Relaxed point defects in MgMo2O7 (P21/c)

Each is one defect in a periodic cell, named by the atoms that it adds and removes. Nearby atoms may have rearranged, and its site needn't be the most stable one. Unless it was free, the lattice is the bulk crystal's, which may come from another functional.

Mo in place of one Mg atom (Mg7Mo17O56, charge +4), loosely relaxed in r2SCAN:
80
Lattice="8.1385 -5.7078 0.0219 8.1385 5.7078 0.0219 1.7517 0 13.6362" pbc="T T T"
O 8.607 2.184 0.846
O 8.778 -3.491 0.854
O 5.904 -0.547 1.034
Mg 7.273 -2.07 1.124
O 8.804 -0.636 1.247
Mg 7.239 3.73 1.197
Mo 9.597 0.85 1.348
O 13.937 -0.524 1.366
O 5.817 2.246 1.359
O 8.726 5.154 1.434
O 5.872 -3.537 1.537
O 3.255 0.774 1.712
O 11.446 0.819 1.746
Mo 9.512 -4.774 1.839
Mo 5.129 0.756 1.906
Mo 13.238 0.796 2.188
O 7.588 -2.087 3.175
O 9.192 1.186 3.23
O 7.599 3.495 3.245
O 9.087 -4.37 3.455
O 5.563 0.552 3.57
O 11.942 -1.772 3.713
O 12.18 3.178 3.672
O 13.649 0.544 3.959
Mo 8.442 2.467 4.31
Mo 7.966 -2.341 4.818
O 9.835 3.247 5.214
O 9.743 -2.24 5.299
Mo 11.635 -2.172 5.319
Mo 11.76 3.304 5.312
O 7.345 1.774 5.427
O 4.251 2.028 5.537
O 7.115 -3.79 5.596
O 7.237 -1.02 5.605
Mg 5.732 0.527 5.585
O 15.316 -0.792 5.701
Mo 14.141 0.382 5.798
O 4.366 -0.928 5.929
O 12.531 1.89 5.975
O 12.631 -0.78 6.121
O 11.1 -2.222 7.686
O 5.724 0.728 7.676
O 11.02 3.448 7.733
O 14.07 0.642 7.774
O 2.782 0.717 8.045
Mg 4.262 -0.736 8.08
O 10.963 0.677 8.104
O 5.785 -2.207 8.23
O 8.442 -3.471 8.325
Mg 12.411 -0.753 8.301
O 8.379 2.109 8.268
O 13.857 -2.195 8.41
Mo 10.297 -3.501 8.635
Mo 10.211 2.149 8.617
Mo 6.634 -3.611 8.704
Mo 6.534 1.994 8.656
O 4.258 -0.671 10.072
O 8.494 -0.995 10.175
O 8.468 4.836 10.159
O 10.676 -3.329 10.3
O 12.348 -0.391 10.296
O 6.326 1.602 10.286
O 10.524 2.34 10.297
O 14.488 1.845 10.366
Mo 4.562 -0.681 11.774
Mo 8.248 -0.698 11.825
Mo 16.373 -0.602 11.833
Mo 12.705 -0.549 11.971
O 6.393 -0.73 12.143
O 9.001 -4.82 12.218
O 9.039 0.808 12.202
O 14.509 -0.562 12.252
Mg 10.385 2.321 12.286
Mg 10.559 -3.499 12.373
O 11.948 3.606 12.447
O 12.06 -2.031 12.499
O 3.786 0.701 12.507
O 9.116 -2.004 12.703
O 9.018 3.795 12.741
O 11.898 0.756 12.984

Mo in place of one Mg atom (Mg7Mo17O56, charge +3, atomic moments summing to 0.9 μB), loosely relaxed in r2SCAN:
80
Lattice="8.1385 -5.7078 0.0219 8.1385 5.7078 0.0219 1.7517 0 13.6362" pbc="T T T"
O 8.664 2.194 0.841
O 8.79 -3.513 0.855
O 5.972 -0.531 1.046
Mg 7.319 -2.074 1.165
Mg 7.287 3.727 1.184
O 8.862 -0.658 1.281
O 14.017 -0.508 1.252
Mo 9.634 0.845 1.373
O 5.864 2.254 1.352
O 8.804 5.108 1.373
O 5.87 -3.483 1.468
O 3.316 0.767 1.634
Mo 9.571 -4.812 1.794
O 11.458 0.821 1.771
Mo 5.172 0.768 1.904
Mo 13.296 0.799 2.103
O 7.607 -2.122 3.197
O 9.169 1.213 3.248
O 7.6 3.524 3.225
O 9.191 -4.473 3.421
O 4.001 -2.315 3.617
O 11.937 -1.914 3.63
O 5.557 0.581 3.58
O 13.643 0.569 3.842
Mo 8.423 2.504 4.313
Mo 7.937 -2.294 4.87
O 9.817 3.289 5.22
O 9.732 -2.218 5.322
Mo 11.624 -2.177 5.263
Mo 11.739 3.378 5.282
O 7.319 1.823 5.43
O 7.125 -3.729 5.615
O 7.189 -0.948 5.608
Mg 5.708 0.569 5.609
O 4.244 2.038 5.61
O 15.256 -0.816 5.664
Mo 14.113 0.386 5.744
O 12.506 1.926 5.867
O 4.332 -0.879 5.975
O 12.516 -0.789 6.099
O 5.734 0.729 7.716
O 11.045 -2.236 7.777
O 13.971 0.635 7.776
O 11.01 3.451 7.768
Mg 4.268 -0.741 8.087
O 2.786 0.699 8.081
O 10.924 0.68 8.104
O 5.767 -2.22 8.22
Mg 12.387 -0.754 8.246
O 8.365 2.131 8.305
O 8.405 -3.529 8.353
O 13.833 -2.198 8.447
Mo 10.201 2.152 8.641
Mo 6.581 -3.656 8.679
Mo 10.259 -3.534 8.676
Mo 6.523 2.003 8.693
O 4.284 -0.676 10.085
O 8.519 -0.96 10.212
O 8.493 4.818 10.169
O 12.308 -0.418 10.282
O 6.321 1.61 10.328
O 14.425 1.794 10.344
O 10.532 2.316 10.325
O 10.619 -3.371 10.351
Mo 4.583 -0.682 11.786
Mo 16.378 -0.63 11.842
Mo 8.267 -0.693 11.864
Mo 12.696 -0.574 11.947
O 8.989 -4.843 12.238
O 6.408 -0.728 12.172
O 14.505 -0.61 12.213
O 9.051 0.812 12.254
Mg 10.429 2.297 12.317
Mg 10.547 -3.515 12.393
O 12.053 -2.054 12.49
O 3.792 0.693 12.518
O 11.979 3.599 12.453
O 9.135 -2.005 12.726
O 9.043 3.768 12.729
O 11.908 0.73 12.975
